Relaxed point defects in KRbSnPbBr2Cl4 (P-1)

Each is one defect in a periodic cell, named by the atoms that it adds and removes. Nearby atoms may have rearranged, and its site needn't be the most stable one. Unless it was free, the lattice is the bulk crystal's, which may come from another functional.

S in place of one Cl atom (Br12Cl23K6Pb6Rb6SSn6, charge -1), loosely relaxed in r2SCAN+rVV10:
60
Lattice="7.4361 7.9085 -0.001 -0.1517 -0.0053 11.3047 14.5084 -7.9091 -0.0024" pbc="T T T"
Sn 10.978 -0.007 0
Sn 18.266 -0.003 0.029
Pb 14.671 3.962 0.006
Cl 12.234 -5.531 0.602
Cl 5.035 2.38 0.595
Cl 12.359 2.363 0.642
Cl 6.018 6.408 0.686
Cl 5.908 -1.494 0.762
Cl 13.227 -1.54 0.758
Br 15.313 -4.282 2.849
Rb 11.224 -3.346 2.827
Rb 18.58 -3.295 2.798
Br 2.722 -0.101 2.759
Br 10.03 -0.129 2.781
Br 17.343 -0.11 2.797
Br 8.102 3.682 2.816
Rb 11.361 4.594 2.849
K 14 -7.301 2.854
Br 7.955 -4.268 2.872
K 14.126 0.614 2.886
K 6.807 0.691 2.924
Cl 13.253 -1.593 4.9
Cl 5.875 -1.487 4.921
Cl 12.316 2.373 5.041
Cl 4.969 2.466 5.023
S 6.077 6.397 5.008
Cl 12.22 -5.493 5.053
Sn 14.484 -3.971 5.639
Pb 18.412 -0.176 5.647
Pb 3.597 0.034 5.632
Sn 7.172 4.237 5.581
Pb 10.858 -0.037 5.674
Sn 14.593 3.894 5.686
Cl 9.646 5.542 6.244
Cl 9.46 -2.478 6.271
Cl 16.759 -2.446 6.287
Cl 8.63 1.375 6.345
Cl 15.833 1.622 6.346
Cl 15.801 -6.327 6.397
K 7.732 7.264 8.3
Br 13.683 -3.618 8.443
K 7.668 -0.654 8.435
K 15.041 -0.616 8.385
Rb 10.456 3.29 8.406
Rb 10.439 -4.63 8.473
Br 4.459 0.107 8.509
Br 11.795 0.115 8.528
Rb 3.277 3.318 8.495
Br 6.524 4.234 8.457
Br 13.753 4.253 8.462
Br 19.038 0.08 8.576
Cl 15.746 -6.419 10.511
Cl 8.58 1.489 10.574
Cl 15.855 1.522 10.557
Cl 9.433 -2.394 10.676
Cl 16.743 -2.381 10.685
Cl 9.567 5.524 10.665
Pb 14.425 -3.976 11.294
Sn 3.496 -0.01 11.283
Pb 7.228 3.957 11.298

S in place of one Cl atom (Br12Cl23K6Pb6Rb6SSn6, charge +1), loosely relaxed in r2SCAN+rVV10:
60
Lattice="7.4361 7.9085 -0.001 -0.1517 -0.0053 11.3047 14.5084 -7.9091 -0.0024" pbc="T T T"
Sn 18.322 -0.035 0.001
Pb 14.648 -3.949 0.065
Cl 12.327 2.363 0.539
Cl 12.352 -5.575 0.563
Cl 13.276 -1.606 0.717
Cl 5.714 -1.323 0.671
S 4.852 2.185 0.733
Cl 5.939 6.298 0.666
Br 2.758 -0.133 2.599
K 13.923 -7.359 2.816
Br 7.877 -4.203 2.802
Rb 11.211 -3.414 2.786
Br 10.125 -0.126 2.762
Br 17.409 -0.05 2.78
K 14.138 0.606 2.843
Br 7.997 3.669 2.808
Rb 11.307 4.508 2.802
Br 15.27 -4.349 2.923
Rb 18.498 -3.315 2.946
K 6.902 0.582 2.97
Cl 5.825 -1.56 4.945
Cl 13.234 -1.596 4.923
Cl 12.37 2.382 5.03
Cl 6.039 6.365 5.018
Cl 12.226 -5.519 5.067
Cl 5.039 2.409 5.166
Pb 3.55 0.01 5.563
Pb 10.942 -0.042 5.628
Pb 18.204 0.011 5.647
Sn 7.34 3.948 5.616
Sn 14.62 3.922 5.629
Sn 14.488 -3.971 5.673
Cl 9.483 -2.444 6.217
Cl 16.761 -2.414 6.18
Cl 8.611 1.529 6.276
Cl 15.893 1.561 6.347
Cl 9.614 5.534 6.259
Cl 15.84 -6.373 6.417
K 7.801 -0.674 8.38
K 14.996 -0.617 8.447
Rb 3.306 3.437 8.446
Br 6.663 4.188 8.42
Br 13.79 4.288 8.389
K 7.72 7.307 8.434
Rb 10.513 -4.585 8.485
Br 13.813 -3.715 8.508
Br 19.003 0.036 8.51
Br 11.722 0.078 8.505
Rb 10.517 3.345 8.536
Br 4.508 0.2 8.765
Cl 1.549 1.369 10.629
Cl 8.575 1.433 10.586
Cl 15.832 1.603 10.568
Cl 9.42 -2.409 10.704
Cl 16.767 -2.344 10.702
Cl 9.855 6.022 10.795
Pb 14.508 3.905 11.225
Sn 10.852 -0.07 11.292
Sn 3.672 0.171 11.292
Pb 6.901 3.595 11.299

S in place of one Cl atom (Br12Cl23K6Pb6Rb6SSn6, atomic moments summing to 0.8 μB), loosely relaxed in r2SCAN+rVV10:
60
Lattice="7.4361 7.9085 -0.001 -0.1517 -0.0053 11.3047 14.5084 -7.9091 -0.0024" pbc="T T T"
Pb 14.567 -3.97 0.004
Sn 18.521 -0.17 0.004
Pb 7.251 4.124 0.005
Cl 12.234 -5.593 0.485
S 20.507 -1.402 0.615
Cl 5.044 2.385 0.566
Cl 12.351 2.355 0.572
Cl 5.926 -1.577 0.677
Cl 13.222 -1.566 0.692
Rb 11.217 -3.373 2.742
Br 17.417 -0.062 2.665
Rb 18.559 -3.338 2.79
Br 2.774 -0.096 2.787
Br 10.046 -0.117 2.784
K 6.809 0.619 2.791
K 14.106 0.595 2.787
Rb 11.342 4.56 2.773
K 14.044 -7.319 2.895
Br 7.933 -4.262 2.85
Br 15.269 -4.269 2.865
Br 8.042 3.689 2.857
Cl 5.885 -1.551 4.92
Cl 13.191 -1.586 4.884
Cl 12.202 -5.515 5.041
Cl 5.03 2.404 5.034
Cl 12.352 2.387 5.007
Cl 5.971 6.357 4.975
Sn 7.164 -3.946 5.645
Pb 10.9 -0.014 5.642
Pb 18.173 0.001 5.595
Sn 7.306 3.944 5.632
Sn 14.488 -3.957 5.651
Pb 3.574 -0.004 5.655
Cl 16.741 -2.399 6.248
Cl 9.439 -2.412 6.283
Cl 8.591 1.54 6.34
Cl 9.564 5.505 6.266
Cl 15.771 -6.367 6.397
Cl 15.902 1.555 6.376
Br 13.742 -3.619 8.448
Br 6.545 4.217 8.423
Br 13.826 4.224 8.427
Rb 10.46 -4.579 8.525
K 7.663 -0.614 8.475
K 15.002 -0.561 8.53
Br 18.948 0.042 8.537
Br 4.431 0.1 8.513
Br 11.729 0.108 8.507
Rb 10.52 3.333 8.523
Rb 3.262 3.355 8.502
K 7.741 7.293 8.552
Cl 1.32 1.547 10.57
Cl 8.575 1.51 10.628
Cl 9.402 -2.386 10.705
Cl 16.777 -2.281 10.745
Cl 16.059 1.455 10.706
Cl 9.568 5.551 10.716
Sn 3.533 -0.025 11.291
Sn 10.758 0.015 11.288
Pb 14.567 3.879 11.282
